Relaxed surfaces of LiRbN2O6 (P212121)

Miller indices refer to the conventional cell with roughly a = 8.4 Å, b = 8.8 Å, c = 7.7 Å. A slab's termination, or an adsorbate's site, needn't be the most stable one. Unless it was free, the lattice is the bulk crystal's, which may come from another functional.

A (001) slab (8 Li, 16 N, 48 O and 8 Rb atoms), relaxed in r2SCAN with the first 32 atoms held:
80
Lattice="8.7777 0 0 0 8.4212 0 0 0 30.9211" pbc="T T F"
Li 1.509 4.781 12.559
O 2.792 7.101 12.552
O 8.379 2.52 12.695
Rb 6.749 0.095 13.002
O 4.119 1.393 13.207
O 7.439 5.632 13.838
N 4.092 2.448 13.901
O 5.151 3.118 14.004
O 0.762 5.303 14.305
N 8.481 5.973 14.408
O 3.05 2.789 14.471
O 8.508 7.028 15.102
Rb 2.36 8.327 15.307
O 3.99 5.901 15.614
O 7.181 1.32 15.758
Li 5.898 3.64 15.75
O 5.401 7.536 15.807
N 5.112 6.317 15.934
N 8.055 2.106 16.207
O 7.765 3.326 16.334
O 5.986 5.531 16.384
Li 7.269 7.85 16.391
O 0.399 1.691 16.527
Rb 2.029 4.116 16.834
O 4.659 2.817 17.039
N 4.686 1.763 17.733
O 1.339 7 17.67
O 3.627 1.092 17.836
O 8.016 7.329 18.137
N 0.297 6.658 18.24
O 5.728 1.421 18.303
O 0.27 5.604 18.934
O 4.237 5.474 7.952
N 5.371 5.92 8.148
O 7.355 1.199 8.231
O 5.6 7.148 8.151
Li 6.32 3.208 8.258
O 6.348 5.127 8.352
Li 7.375 7.682 8.743
N 8.197 1.788 8.974
O 8.087 3.046 9.085
O 0.323 6.446 9.089
O 4.765 2.663 9.214
Rb 2.148 3.886 9.214
O 0.3 1.168 9.56
N 4.691 1.697 10.039
O 3.574 1.18 10.234
N 8.681 6.295 10.25
O 5.709 1.326 10.636
O 7.663 6.936 10.624
O 0.452 5.483 11.03
Rb 6.418 4.257 11.517
O 4.816 6.698 11.871
Li 2.87 0.588 11.954
O 1.618 2.882 11.985
O 3.373 5.087 11.993
N 3.676 6.303 12.137
N 0.733 2.101 12.42
O 1.019 0.887 12.578
Rb 6.421 4.28 19.178
O 4.75 6.714 19.216
O 3.381 5.051 19.5
Li 2.989 0.512 19.611
N 3.669 6.267 19.622
O 1.709 2.9 19.8
N 0.804 2.083 20.103
O 1.1 0.858 20.201
O 2.825 7.029 20.172
O 8.422 2.463 20.306
Li 1.507 4.849 20.274
Rb 6.758 0.055 20.555
O 4.1 1.021 21.134
O 5.025 2.969 21.403
O 7.431 5.678 21.482
N 4.132 2.176 21.71
O 0.777 5.594 21.966
N 8.42 6.146 22.063
O 3.276 2.428 22.57
O 8.313 7.194 22.75
Rb 2.196 8.092 22.799

A (001) slab (8 Li, 16 N, 48 O and 8 Rb atoms), relaxed in r2SCAN with the first 38 atoms held:
80
Lattice="8.7777 0 0 0 8.4212 0 0 0 31.8615" pbc="T T F"
O 5.728 1.421 12.416
N 0.297 6.658 12.352
O 0.27 5.604 13.046
Rb 6.418 4.305 13.251
O 4.788 6.731 13.558
Li 2.88 0.571 13.695
O 1.597 2.89 13.702
O 3.376 5.096 13.751
N 3.666 6.315 13.878
N 0.723 2.105 14.151
O 1.012 0.885 14.278
Li 1.509 4.781 14.335
O 2.792 7.101 14.328
O 8.379 2.52 14.471
Rb 6.749 0.095 14.778
O 4.119 1.393 14.983
O 7.439 5.632 15.614
N 4.092 2.448 15.677
O 5.151 3.118 15.78
O 0.762 5.303 16.082
O 3.05 2.789 16.248
N 8.481 5.973 16.184
O 8.508 7.028 16.878
Rb 2.36 8.327 17.083
O 3.99 5.901 17.39
O 7.181 1.32 17.534
Li 5.898 3.64 17.526
O 5.401 7.536 17.583
N 5.112 6.317 17.71
N 8.055 2.106 17.983
O 7.765 3.326 18.11
O 5.986 5.531 18.16
Li 7.269 7.85 18.167
O 0.399 1.691 18.303
Rb 2.029 4.116 18.61
O 4.659 2.817 18.815
O 1.339 7 19.446
N 4.686 1.763 19.509
O 7.534 4.781 8.552
O 0.874 5.162 8.841
N 8.469 5.558 8.824
O 8.237 6.78 9.063
Rb 2.263 7.961 9.365
O 4.066 5.721 9.759
O 7.399 1.354 9.935
Li 6.395 3.688 9.966
O 5.3 7.471 10.099
N 5.116 6.235 10.188
Li 7.244 7.804 10.391
N 8.298 2.004 10.521
O 0.65 1.524 10.697
O 6.006 5.519 10.711
O 4.83 2.693 10.899
O 8.041 3.174 10.923
Rb 2.187 3.981 11.099
N 4.745 1.752 11.742
O 1.347 6.983 11.778
O 3.627 1.189 11.89
O 8.026 7.335 12.233
O 3.637 1.086 19.628
O 8.016 7.232 19.971
O 5.736 1.438 20.083
N 0.356 6.669 20.12
Rb 6.575 4.44 20.763
O 3.652 5.248 20.938
O 0.441 5.728 20.963
O 1.617 2.902 21.15
O 5.039 6.897 21.165
N 3.909 6.417 21.34
Li 2.855 0.617 21.47
N 0.727 2.187 21.673
O 0.912 0.95 21.763
Li 2.006 4.733 21.895
O 3.01 7.067 21.926
O 8.455 2.7 22.103
Rb 6.652 0.46 22.496
O 3.849 1.641 22.798
N 4.08 2.864 23.038
O 5.263 3.259 23.021
O 3.145 3.641 23.309

A (011) slab (8 Li, 16 N, 48 O and 8 Rb atoms), relaxed in r2SCAN with the first 28 atoms held:
80
Lattice="8.4212 0 0 0 11.6527 0 0 0 27.6534" pbc="T T F"
O 1.691 10.519 11.514
O 7.028 9.078 12.148
O 6.731 4.092 12.202
Rb 4.116 0.296 12.355
O 5.632 7.441 12.397
Rb 0.095 6.372 12.573
O 1.092 2.159 12.652
N 5.973 8.601 12.653
N 1.763 2.889 13.426
O 5.303 9.331 13.426
Rb 4.305 5.118 13.505
O 1.421 4.049 13.681
Rb 8.327 11.194 13.723
O 2.817 2.412 13.93
O 2.52 7.398 13.876
O 5.901 0.971 14.564
O 2.789 11.164 14.806
N 2.105 8.033 14.855
O 0.885 8.334 14.95
N 6.317 2.026 15.061
Li 4.781 8.745 15.234
O 7.536 2.161 15.347
O 5.531 2.98 15.297
O 7.329 5.663 15.311
O 5.604 6.964 15.39
Li 3.64 2.498 15.716
O 2.89 8.395 15.768
N 2.448 11.574 15.921
Rb 8.264 4.77 8.038
O 3.297 2.326 8.091
O 1.192 2.36 8.671
N 2.399 2.203 8.942
O 2.376 6.021 9.039
O 5.819 5.85 9.123
O 5.65 0.411 9.406
N 6.252 6.974 9.417
Li 4.732 2.045 9.515
O 5.486 7.953 9.548
O 7.326 10.711 9.542
O 7.496 7.155 9.586
Li 3.632 7.569 9.964
O 2.719 1.932 10.14
N 6.616 11.591 10.064
N 2.26 5.566 10.197
O 7.245 3.159 10.306
Li 7.776 9.011 10.322
O 1.424 4.666 10.451
O 1.285 8.613 10.546
O 3.321 9.324 10.744
Li 0.742 2.699 10.77
N 2.095 9.499 10.945
O 5.186 3.188 10.995
O 2.957 6.055 11.117
O 6.84 0.351 11.222
N 6.395 3.487 11.178
N 6.652 6.517 15.947
O 7.154 9.693 16.117
Li 7.851 4.021 16.226
O 3.325 4.303 16.399
O 3.114 0.797 16.543
O 1.405 11.124 16.466
O 1.329 3.469 16.576
N 2.095 4.475 16.63
Li 0.625 9.273 16.675
O 1.652 5.59 16.901
O 5.129 9.802 16.882
N 6.352 10.089 16.992
O 6.971 6.894 17.072
O 7.046 3.875 18.002
Rb 4.039 6.861 18.041
O 6.749 10.756 17.964
Rb 0.163 1.317 18.205
N 5.983 3.473 18.547
O 1.263 8.808 18.458
O 5.842 2.233 18.74
O 5.112 4.269 18.904
Rb 4.287 0.001 19.126
N 1.946 9.551 19.201
O 1.564 10.714 19.474
O 3.031 9.129 19.668

A (012) slab (12 Li, 24 N, 72 O and 12 Rb atoms), relaxed in r2SCAN with the first 49 atoms held:
120
Lattice="8.4212 0 0 0 19.1554 0 0 0 27.9901" pbc="T T F"
O 1.691 1.505 11.781
Rb 4.116 3.121 12.152
N 2.105 11.251 12.204
O 0.885 11.567 12.204
N 2.448 14.949 12.154
O 1.421 7.099 12.285
N 1.763 5.916 12.391
Li 4.781 12.045 12.35
O 3.118 15.96 12.483
O 7.028 0.321 12.82
O 1.393 14.696 12.8
O 7.101 13.218 12.87
O 2.817 5.613 13.016
O 5.604 10.394 13.036
O 2.89 11.872 12.966
N 5.973 0.019 13.445
O 7.329 9.129 13.353
Li 0.571 13.045 13.486
O 5.096 13.523 13.633
N 6.315 13.839 13.632
O 5.632 17.991 13.551
Rb 8.327 2.813 13.684
N 6.658 10.141 13.682
O 5.303 0.948 13.963
Rb 0.095 17.024 14.041
O 5.901 4.43 14.055
O 5.531 6.567 14.148
N 6.317 5.586 14.211
O 7.536 5.801 14.443
O 6.731 14.739 14.374
O 7 10.867 14.622
O 2.789 3.112 14.726
Li 3.64 6.233 14.693
Li 7.85 7.746 14.655
O 3.326 8.178 14.905
O 2.52 18.395 14.974
N 2.106 8.392 15.137
O 1.32 7.412 15.2
O 1.691 9.549 15.293
Rb 4.305 16.11 15.307
O 1.092 13.031 15.385
N 2.105 0.14 15.716
O 0.885 0.456 15.716
N 2.448 3.838 15.666
Rb 4.116 11.165 15.664
O 1.421 15.143 15.797
Li 4.781 0.934 15.862
N 1.763 13.96 15.903
O 3.118 4.85 15.995
O 3.534 5.348 8.078
N 2.665 4.85 8.823
O 1.507 5.322 8.868
Li 4.99 4.3 9.036
O 6.878 5.455 9.412
O 7.208 11.289 9.393
O 2.977 3.862 9.541
O 5.81 2.599 9.551
O 7.376 1.156 9.881
N 6.127 11.061 9.993
N 6.898 2.279 10.081
O 5.706 9.89 10.083
Li 0.221 4.654 10.155
Rb 8.163 13.818 10.299
N 6.272 5.919 10.416
Rb 0.054 8.963 10.544
O 5.495 12.019 10.504
O 5.081 5.558 10.612
O 5.688 17.693 10.724
O 7.494 3.105 10.834
N 6.399 16.657 10.835
O 5.89 15.536 10.887
O 7.655 16.809 10.899
Li 7.791 18.816 11.062
O 6.83 6.704 11.193
O 2.77 14.252 11.19
O 2.514 10.339 11.469
Li 3.938 17.415 11.522
O 1.3 18.541 11.501
O 3.34 0.109 11.628
N 2.104 0.345 11.641
O 1.08 4.985 11.903
Rb 4.336 8.143 11.912
O 1.395 3.582 16.312
O 2.892 0.78 16.466
O 7.159 2.022 16.541
O 7.201 8.273 16.456
O 2.814 13.663 16.53
O 7.009 17.055 16.566
O 5.461 18.546 16.902
N 6.084 8.009 17.011
Li 0.669 1.898 17.056
O 5.116 2.482 17.095
N 6.345 2.742 17.17
Rb 8.304 11.058 17.222
O 5.882 12.719 17.153
O 5.842 6.809 17.31
O 5.289 8.907 17.267
Rb 0.182 5.858 17.424
N 6.338 17.766 17.352
N 6.263 13.82 17.566
O 7.483 14.049 17.74
O 5.432 14.738 17.823
O 6.742 3.696 17.861
O 2.66 10.983 18.137
Li 7.812 15.934 18.105
O 1.469 17.596 18.124
Li 3.544 14.286 18.276
O 3.209 16.303 18.328
N 1.957 16.477 18.374
O 6.517 17.659 18.58
Rb 4.296 4.975 18.695
O 1.223 15.513 18.674
O 1.297 1.969 18.915
N 2.413 11.831 19.035
Rb 3.713 19.108 19.153
O 1.564 4.102 19.277
O 3.269 12.716 19.307
N 1.966 2.924 19.386
O 1.331 11.795 19.644
O 3.055 2.687 19.961

A (210) slab (12 Li, 24 N, 72 O and 12 Rb atoms), relaxed in r2SCAN with the first 49 atoms held:
120
Lattice="7.6639 0 0 0 19.4708 0 0 0 29.1474" pbc="T T F"
Li 4.152 5.25 12.271
Li 0.32 11.77 12.547
O 3.375 9.049 12.61
N 3.695 7.857 12.721
O 4.095 14.673 12.769
N 5.494 18.126 12.846
O 0.969 18.797 12.934
O 5.597 19.37 12.993
Li 7.344 0.799 13.14
O 5.899 4.801 13.064
O 7.4 9.951 13.071
Rb 4.595 11.589 13.372
Rb 3.069 1.555 13.515
O 2.863 4.488 13.548
O 6.065 17.334 13.605
O 4.145 7.41 13.807
O 0.457 14.469 13.76
N 3.969 14.94 13.993
N 6.002 4.137 14.127
O 5.431 3.05 14.269
O 1.599 6.056 14.345
O 7.351 12.509 14.29
O 3.519 16.067 14.324
N 2.17 4.969 14.487
N 0.137 13.636 14.62
O 0.313 1.696 14.807
O 4.289 14.108 14.853
O 2.233 11.242 15.009
O 6.695 4.617 15.066
Rb 6.9 7.55 15.099
Rb 0.763 16.987 15.242
O 2.067 4.304 15.55
Li 3.512 8.307 15.474
O 3.568 18.626 15.543
O 1.765 9.206 15.621
O 4.801 9.779 15.68
N 1.662 10.451 15.768
O 0.264 13.903 15.845
N 7.527 1.248 15.893
O 7.207 0.056 16.004
Li 4.152 16.806 16.067
Li 0.32 3.856 16.343
O 3.375 1.135 16.406
N 3.695 19.414 16.517
O 4.095 6.759 16.565
N 5.494 10.211 16.642
O 0.969 10.883 16.73
O 5.597 11.456 16.789
O 7.4 2.036 16.867
O 4.054 15.262 7.78
O 3.969 17.247 8.658
N 4.089 16.035 8.761
Li 4.229 13.703 8.961
O 3.522 3.017 9.116
O 5.863 12.752 9.309
Rb 4.615 0.363 9.684
O 2.983 12.561 9.829
Rb 3.008 9.634 9.897
O 4.267 15.488 9.919
O 7.538 2.951 10.055
N 3.718 3.48 10.242
N 5.999 12.065 10.351
O 3.478 4.702 10.489
O 5.487 10.943 10.456
O 1.719 14.071 10.739
O 7.137 0.959 10.83
N 2.235 12.958 10.773
N 7.566 2.126 10.973
O 0.488 9.619 11.065
O 4.165 2.764 11.176
O 6.662 12.55 11.309
O 2.279 19.195 11.258
Rb 6.945 15.456 11.357
Rb 0.757 5.337 11.462
Li 3.507 16.24 11.627
O 3.581 7.081 11.739
O 2.055 12.166 11.736
O 1.736 17.148 11.753
O 4.822 17.693 11.867
N 1.668 18.394 11.966
O 0.363 2.448 12.119
N 7.631 9.165 12.101
O 7.333 7.961 12.201
O 5.873 16.444 16.89
Li 7.337 12.364 17
Rb 4.465 3.903 17.068
O 2.861 15.979 17.236
Rb 3.115 13.129 17.31
O 6.075 9.424 17.393
O 0.261 6.478 17.62
O 4.154 18.987 17.607
N 3.93 7.112 17.786
O 5.563 14.498 17.815
N 6.037 15.634 17.843
O 3.354 8.195 18.011
O 7.266 4.46 18.075
O 1.562 17.465 18.127
N 2.141 16.379 18.197
N 7.575 5.637 18.459
O 4.333 6.377 18.691
O 0.378 13.082 18.724
Li 3.647 1.058 18.814
O 6.716 16.026 18.833
Rb 6.861 19.027 18.873
Rb 0.781 8.858 19.032
O 2.32 2.815 19.082
O 1.773 0.73 19.231
O 5.326 2.296 19.183
O 2.024 15.627 19.196
N 1.504 1.942 19.446
O 7.515 5.883 19.675
Li 0.32 14.901 19.691
Li 6.928 3.741 19.926
N 0.127 12.559 19.877
O 0.44 2.231 20.024
O 7.63 11.35 19.987
N 5.094 2.133 20.437
O 4.38 1.172 20.769
O 0.065 13.341 20.846
O 5.597 2.924 21.241
